Relaxed structures: Pnma BaCO3(101) on P63mc ZnO(11-20)

1 cell of BaCO3(101) on 2 of ZnO(11-20), with [010] along [0001]; the film is strained by +2.7% and −2.3% in the plane and +0.6% along its normal. The learned potential PET-MAD placed the film on the substrate, for up to three pairs of terminations. DFT then relaxed up to 6 Å on each side of the interface, with the rest of the substrate held and the rest of the film rigid, and the same atoms of each slab alone.

The interface (16 Ba, 16 C, 104 O and 56 Zn atoms), relaxed in r2SCAN+rVV10:
192
Lattice="5.2019 0 0 0 11.1961 0 0 0 56" pbc="T T F"
O 3.242 0.98 6.912
O 0.642 4.628 6.915
O 3.242 6.578 6.912
O 0.642 10.227 6.915
Zn 5.065 0.711 7.158
Zn 2.465 4.895 7.16
Zn 5.065 6.309 7.158
Zn 2.465 10.493 7.16
O 0.631 1.843 8.534
Zn 2.601 1.911 8.483
Zn 0 3.692 8.481
O 3.232 3.761 8.533
O 0.631 7.442 8.534
Zn 2.601 7.509 8.483
Zn 0 9.29 8.481
O 3.232 9.359 8.533
O 3.218 0.95 10.13
O 0.618 4.651 10.131
O 3.218 6.548 10.13
O 0.618 10.249 10.131
Zn 5.193 0.916 10.164
Zn 2.592 4.683 10.165
Zn 5.193 6.514 10.164
Zn 2.592 10.281 10.165
O 0.627 1.866 11.753
Zn 2.603 1.866 11.753
Zn 0.002 3.732 11.753
O 3.228 3.732 11.753
O 0.627 7.464 11.753
Zn 2.603 7.464 11.753
Zn 0.002 9.33 11.753
O 3.228 9.33 11.753
Zn 0.002 0.933 13.369
O 3.228 0.933 13.369
O 0.627 4.665 13.369
Zn 2.603 4.665 13.369
Zn 0.002 6.531 13.369
O 3.228 6.531 13.369
O 0.627 10.263 13.369
Zn 2.603 10.263 13.369
O 0.627 1.866 14.985
Zn 2.603 1.866 14.985
Zn 0.002 3.732 14.985
O 3.228 3.732 14.985
O 0.627 7.464 14.985
Zn 2.603 7.464 14.985
Zn 0.002 9.33 14.985
O 3.228 9.33 14.985
Zn 0.002 0.933 16.601
O 3.228 0.933 16.601
O 0.627 4.665 16.601
Zn 2.603 4.665 16.601
Zn 0.002 6.531 16.601
O 3.228 6.531 16.601
O 0.627 10.263 16.601
Zn 2.603 10.263 16.601
O 0.627 1.866 18.217
Zn 2.603 1.866 18.217
Zn 0.002 3.732 18.217
O 3.228 3.732 18.217
O 0.627 7.464 18.217
Zn 2.603 7.464 18.217
Zn 0.002 9.33 18.217
O 3.228 9.33 18.217
Zn 0.002 0.933 19.833
O 3.228 0.933 19.833
O 0.627 4.665 19.833
Zn 2.603 4.665 19.833
Zn 0.002 6.531 19.833
O 3.228 6.531 19.833
O 0.627 10.263 19.833
Zn 2.603 10.263 19.833
O 0.627 1.866 21.449
Zn 2.603 1.866 21.449
Zn 0.002 3.732 21.449
O 3.228 3.732 21.449
O 0.627 7.464 21.449
Zn 2.603 7.464 21.449
Zn 0.002 9.33 21.449
O 3.228 9.33 21.449
Zn 0.003 0.923 23.053
O 3.231 0.928 23.055
O 0.62 4.659 23.07
Zn 2.594 4.668 23.058
Zn 0.011 6.527 23.072
O 3.237 6.529 23.051
O 0.631 10.255 23.065
Zn 2.604 10.262 23.06
Zn 2.595 1.892 24.633
Zn 2.613 7.473 24.642
O 0.621 1.857 24.663
Zn 5.184 3.728 24.695
O 3.211 3.75 24.669
O 0.637 7.443 24.703
Zn 0.017 9.311 24.676
O 3.246 9.336 24.665
Zn 5.176 0.922 26.268
O 3.202 0.964 26.291
O 0.609 4.608 26.324
Zn 2.582 4.718 26.312
Zn 0.015 6.463 26.334
O 3.246 6.565 26.282
O 0.675 10.261 26.289
Zn 2.652 10.293 26.297
Zn 2.334 2.155 27.574
Zn 2.501 7.722 27.646
O 3.193 3.757 27.845
Zn 0.09 9.153 27.779
O 3.395 9.365 27.839
O 0.527 1.825 27.892
O 0.686 7.328 27.942
Zn 5.097 3.705 27.962
O 0.328 4.536 29.711
O 0.891 9.515 29.679
Ba 4.533 0.513 29.86
C 1.948 10.085 30.209
O 1.937 0.178 30.347
O 4.207 2.958 30.629
O 2.92 9.409 30.65
C 4.901 4.026 30.727
Ba 5.033 7.168 30.708
O 2.405 6.529 31.618
O 4.984 4.641 31.857
Ba 2.397 3.874 32.535
C 2.403 7.489 32.481
O 4.921 0.251 32.553
O 1.283 8.039 32.826
O 3.503 7.926 32.973
C 4.952 1.314 33.291
Ba 2.381 10.609 33.31
O 0.884 1.83 33.621
O 3.851 1.817 33.733
O 3.527 5.147 34.679
O 1.293 5.167 34.669
C 2.414 5.642 35.092
Ba 5.014 7.513 35.082
O 0.935 10.161 35.571
O 3.895 10.161 35.566
Ba 5.013 3.16 35.931
O 2.412 6.614 35.936
C 5.015 10.639 35.99
O 2.412 2.822 36.749
O 5.014 0.376 36.883
C 2.412 3.755 37.642
Ba 2.414 0.026 37.707
O 5.011 7.783 37.695
O 1.291 4.233 38.064
O 3.534 4.228 38.066
C 5.014 8.751 38.544
Ba 2.413 6.876 38.55
O 0.938 9.211 38.977
O 3.888 9.212 38.978
O 1.289 1.472 39.82
O 3.541 1.474 39.822
Ba 5.014 3.808 40.242
C 2.414 1.937 40.252
O 0.935 6.456 40.73
O 3.895 6.456 40.726
O 2.412 2.909 41.096
Ba 5.013 10.652 41.091
C 5.015 6.934 41.15
O 2.412 10.314 41.909
O 5.014 7.868 42.043
C 2.412 0.051 42.802
O 5.011 4.079 42.855
Ba 2.414 7.518 42.867
O 1.291 0.529 43.224
O 3.534 0.524 43.226
Ba 2.413 3.172 43.71
C 5.014 5.046 43.704
O 0.938 5.507 44.137
O 3.888 5.508 44.138
O 1.296 8.863 45.059
O 3.526 8.853 45.077
Ba 5.013 0.02 45.422
C 2.411 9.38 45.43
O 0.927 2.626 45.934
O 3.903 2.629 45.932
O 2.411 10.477 46.123
C 5.016 3.157 46.308
Ba 5.014 6.886 46.415
O 5.016 4.176 47.096
O 2.418 6.306 47.542
Ba 2.415 3.642 47.985
C 2.418 7.506 48.07
O 5.013 11.188 48.196
O 1.306 8.101 48.287
O 3.529 8.092 48.312
Ba 2.414 10.537 48.743
C 5.013 1.167 48.784
O 0.936 1.706 49.062
O 3.89 1.704 49.065

The strained slab of Pnma BaCO3(101) alone (16 Ba, 16 C and 48 O atoms), relaxed in r2SCAN+rVV10:
80
Lattice="5.2019 0 0 0 11.1961 0 0 0 33.6" pbc="T T F"
O 1.284 8.985 7.142
O 3.533 8.98 7.152
Ba 5.009 0.154 7.432
C 2.408 9.521 7.428
O 0.924 2.589 7.904
O 3.9 2.607 7.877
O 2.409 10.699 8.012
C 5.015 3.184 8.134
Ba 5.015 7.035 8.212
O 5.018 4.371 8.69
O 2.414 6.504 9.108
Ba 2.416 3.796 9.787
C 2.415 7.527 9.891
O 5.018 0.21 10.053
O 1.3 8.059 10.261
O 3.53 8.053 10.266
C 5.019 1.304 10.752
Ba 2.417 10.668 10.768
O 0.933 1.822 11.121
O 3.903 1.828 11.114
O 1.302 5.17 12.064
O 3.54 5.171 12.068
C 2.42 5.645 12.493
Ba 5.02 7.516 12.483
O 0.941 10.164 12.972
O 3.901 10.164 12.967
Ba 5.019 3.163 13.332
O 2.417 6.617 13.337
C 5.021 10.642 13.391
O 2.418 2.825 14.15
O 5.02 0.379 14.284
C 2.418 3.759 15.043
Ba 2.42 0.029 15.108
O 5.017 7.786 15.096
O 1.297 4.236 15.465
O 3.539 4.231 15.467
C 5.02 8.754 15.945
Ba 2.419 6.88 15.952
O 0.944 9.215 16.378
O 3.894 9.215 16.379
O 1.295 1.475 17.221
O 3.547 1.477 17.223
Ba 5.02 3.812 17.643
C 2.42 1.94 17.654
O 0.941 6.459 18.132
O 3.901 6.459 18.128
O 2.417 2.912 18.497
Ba 5.019 10.655 18.492
C 5.021 6.937 18.551
O 2.418 10.317 19.31
O 5.02 7.871 19.444
C 2.418 0.054 20.203
O 5.017 4.082 20.256
Ba 2.42 7.521 20.268
O 1.297 0.532 20.625
O 3.539 0.527 20.628
Ba 2.419 3.175 21.111
C 5.02 5.049 21.105
O 0.944 5.51 21.538
O 3.894 5.511 21.539
O 1.302 8.866 22.46
O 3.532 8.856 22.478
Ba 5.019 0.023 22.823
C 2.417 9.383 22.831
O 0.933 2.629 23.336
O 3.909 2.632 23.334
O 2.417 10.48 23.524
C 5.022 3.16 23.709
Ba 5.02 6.889 23.817
O 5.022 4.179 24.497
O 2.424 6.309 24.943
Ba 2.421 3.645 25.386
C 2.424 7.509 25.471
O 5.019 11.191 25.598
O 1.311 8.105 25.688
O 3.535 8.095 25.714
Ba 2.42 10.541 26.145
C 5.019 1.17 26.185
O 0.942 1.709 26.463
O 3.896 1.707 26.466
